Relaxed structures: P21/c NdSe2(100) on Fd-3m Si(100)

2 cells of NdSe2(100) on 5 of Si(100), with [010] along [01-3]; the film is strained by +2.6% and +2.2% in the plane and −1.5% along its normal. The learned potential PET-MAD placed the film on the substrate, for up to three pairs of terminations. DFT then relaxed up to 6 Å on each side of the interface, with the rest of the substrate held and the rest of the film rigid, and the same atoms of each slab alone.

The interface (10 H, 24 Nd, 48 Se and 85 Si atoms), relaxed in r2SCAN+rVV10:
167
Lattice="3.8403 7.6806 0 -7.6806 3.8403 0 0 0 61.44" pbc="T T F"
H -1.918 1.659 6.629
H -5.758 5.5 6.629
H -1.918 5.5 6.629
H 1.923 5.5 6.629
H -1.918 9.34 6.629
H -5.766 3.691 7.779
H -1.926 3.691 7.779
H -5.766 7.531 7.779
H -1.926 7.531 7.779
H 1.915 7.531 7.779
Si -1.921 2.223 8.002
Si -5.761 6.063 8.002
Si -1.92 6.063 8.002
Si 1.92 6.063 8.002
Si -1.921 9.904 8.002
Si -0.001 1.895 9.294
Si -3.842 5.736 9.294
Si -0.001 5.736 9.294
Si -3.842 9.576 9.294
Si -0.001 9.576 9.294
Si -3.84 3.818 10.65
Si 0 3.818 10.65
Si -3.84 7.658 10.65
Si 0 7.658 10.65
Si -3.84 11.498 10.65
Si -5.761 3.842 12.006
Si -1.921 3.842 12.006
Si 1.92 3.842 12.006
Si -1.921 7.683 12.006
Si 1.92 7.683 12.006
Si -1.92 1.92 13.361
Si -5.76 5.76 13.361
Si -1.92 5.76 13.361
Si 1.92 5.76 13.361
Si -1.92 9.601 13.361
Si -3.84 1.92 14.719
Si 0 1.92 14.719
Si -3.84 5.76 14.719
Si 0 5.76 14.719
Si -3.84 9.601 14.719
Si 0 0 16.076
Si -3.84 3.84 16.076
Si 0 3.84 16.076
Si -3.84 7.681 16.076
Si 0 7.681 16.076
Si -5.76 3.84 17.434
Si -1.92 3.84 17.434
Si 1.92 3.84 17.434
Si -1.92 7.681 17.434
Si 1.92 7.681 17.434
Si -1.92 1.92 18.792
Si -5.76 5.76 18.792
Si -1.92 5.76 18.792
Si 1.92 5.76 18.792
Si -1.92 9.601 18.792
Si -3.84 1.92 20.15
Si 0 1.92 20.15
Si -3.84 5.76 20.15
Si 0 5.76 20.15
Si -3.84 9.601 20.15
Si 0 0 21.507
Si -3.84 3.84 21.507
Si 0 3.84 21.507
Si -3.84 7.681 21.507
Si 0 7.681 21.507
Si -5.76 3.84 22.865
Si -1.92 3.84 22.865
Si 1.92 3.84 22.865
Si -1.92 7.681 22.865
Si 1.92 7.681 22.865
Si -1.92 1.92 24.223
Si -5.76 5.76 24.223
Si -1.92 5.76 24.223
Si 1.92 5.76 24.223
Si -1.92 9.601 24.223
Si -3.84 5.817 25.546
Si -0.021 1.864 25.578
Si -3.819 1.969 25.562
Si 0.008 5.72 25.587
Si -3.859 9.613 25.646
Si -0.045 3.748 26.94
Si -3.84 3.936 26.887
Si 0.047 7.7 26.857
Si -3.848 7.662 26.992
Si -0.026 0.02 27.058
Si -1.832 7.71 28.222
Si -5.704 3.848 28.288
Si -1.971 3.871 28.342
Si -5.818 7.507 28.308
Si 1.839 7.734 28.433
Si 1.327 5.645 29.423
Si -2.939 2.034 29.499
Si -1.123 5.821 29.468
Si -1.491 9.592 29.565
Si -5.331 5.652 29.744
Se -6.942 5.06 31.479
Se 2.332 5.203 31.526
Se -1.401 6.51 31.693
Se -2.93 2.784 31.752
Nd -2.348 9.805 32.523
Nd -4.131 5.616 32.613
Nd -0.188 3.873 32.745
Nd 1.352 7.71 32.772
Se -3.331 7.738 34.62
Se -5.142 3.834 34.694
Se -5.787 6.881 34.707
Se 3.451 7.103 34.686
Se -0.738 8.545 34.674
Se -1.232 1.874 34.758
Se -2.215 4.475 34.775
Se 0.596 5.809 34.827
Nd -3.3 2.752 36.997
Nd -7.005 4.954 36.996
Nd -1.38 6.592 36.997
Nd -5.085 8.794 36.996
Se -0.303 3.88 37.755
Se -4.186 5.72 37.757
Se 1.617 7.72 37.755
Se -2.265 9.56 37.757
Se -3.235 2.839 39.988
Se -7.035 4.843 39.989
Se -1.315 6.679 39.988
Se -5.115 8.684 39.989
Nd -0.239 3.966 40.747
Nd -4.215 5.604 40.748
Nd 1.681 7.806 40.747
Nd -2.295 9.444 40.748
Se -1.212 2.237 43.026
Se -5.331 3.58 43.027
Se 0.708 6.078 43.026
Se -3.411 7.42 43.027
Se -2.31 4.472 43.075
Se -5.868 6.971 43.075
Se -0.39 8.312 43.075
Se -3.948 10.812 43.075
Nd -3.284 2.743 45.354
Nd -6.989 4.946 45.352
Nd -1.364 6.584 45.354
Nd -5.069 8.786 45.352
Se -0.287 3.871 46.112
Se -4.169 5.712 46.114
Se 1.633 7.712 46.112
Se -2.249 9.552 46.114
Se -3.218 2.831 48.345
Se -7.019 4.835 48.346
Se -1.298 6.671 48.345
Se -5.099 8.675 48.346
Nd -0.223 3.958 49.104
Nd -4.199 5.596 49.105
Nd 1.697 7.798 49.104
Nd -2.279 9.436 49.105
Se -1.194 2.22 51.44
Se -5.317 3.579 51.441
Se 0.726 6.061 51.44
Se -3.397 7.42 51.441
Se -2.302 4.446 51.489
Se -5.842 6.968 51.487
Se -0.382 8.287 51.489
Se -3.922 10.809 51.487
Nd -3.295 2.701 53.786
Nd -6.965 4.963 53.784
Nd -1.375 6.541 53.786
Nd -5.045 8.803 53.784
Se -0.215 3.891 54.634
Se -4.145 5.629 54.633
Se 1.705 7.732 54.634
Se -2.225 9.469 54.633

The strained slab of P21/c NdSe2(100) alone (24 Nd and 48 Se atoms), relaxed in r2SCAN+rVV10:
72
Lattice="3.8403 7.6806 0 -7.6806 3.8403 0 0 0 38.4" pbc="T T F"
Se -3.329 2.813 7.678
Se -7.026 5.023 7.678
Se -1.412 6.652 7.678
Se -5.106 8.864 7.678
Nd -0.119 4.093 8.568
Nd -4.203 5.524 8.569
Nd 1.803 7.934 8.569
Nd -2.283 9.364 8.569
Se -1.153 2.329 10.804
Se -5.332 3.571 10.805
Se 0.767 6.169 10.804
Se -3.412 7.411 10.805
Se -2.286 4.526 10.866
Se -5.848 7 10.865
Se -0.365 8.366 10.866
Se -3.928 10.84 10.865
Nd -3.252 2.78 13.145
Nd -6.956 4.982 13.143
Nd -1.332 6.62 13.145
Nd -5.036 8.823 13.143
Se -0.255 3.908 13.903
Se -4.137 5.748 13.905
Se 1.665 7.748 13.903
Se -2.217 9.588 13.905
Se -3.186 2.867 16.136
Se -6.987 4.872 16.137
Se -1.266 6.707 16.136
Se -5.066 8.712 16.137
Nd -0.191 3.994 16.895
Nd -4.166 5.633 16.896
Nd 1.73 7.835 16.895
Nd -2.246 9.473 16.896
Se -1.163 2.266 19.174
Se -5.282 3.608 19.175
Se -2.261 4.5 19.223
Se 0.757 6.106 19.174
Se -5.819 7 19.223
Se -3.362 7.449 19.175
Se -0.341 8.34 19.223
Se -3.899 10.84 19.223
Nd -3.235 2.772 21.502
Nd -6.94 4.974 21.5
Nd -1.315 6.612 21.502
Nd -5.02 8.815 21.5
Se -0.238 3.9 22.26
Se -4.12 5.74 22.262
Se 1.682 7.74 22.26
Se -2.2 9.58 22.262
Se -3.17 2.859 24.493
Se -6.97 4.863 24.494
Se -1.25 6.699 24.493
Se -5.05 8.704 24.494
Nd -0.174 3.986 25.252
Nd -4.15 5.624 25.253
Nd 1.746 7.827 25.252
Nd -2.23 9.465 25.253
Se -1.146 2.249 27.588
Se -5.268 3.608 27.589
Se -2.253 4.475 27.637
Se 0.775 6.089 27.588
Se -5.793 6.997 27.635
Se -3.348 7.448 27.589
Se -0.333 8.315 27.637
Se -3.873 10.837 27.635
Nd -3.246 2.729 29.934
Nd -6.917 4.991 29.932
Nd -1.326 6.569 29.934
Nd -4.996 8.831 29.932
Se -0.167 3.92 30.782
Se -4.097 5.657 30.781
Se 1.754 7.76 30.782
Se -2.176 9.497 30.781
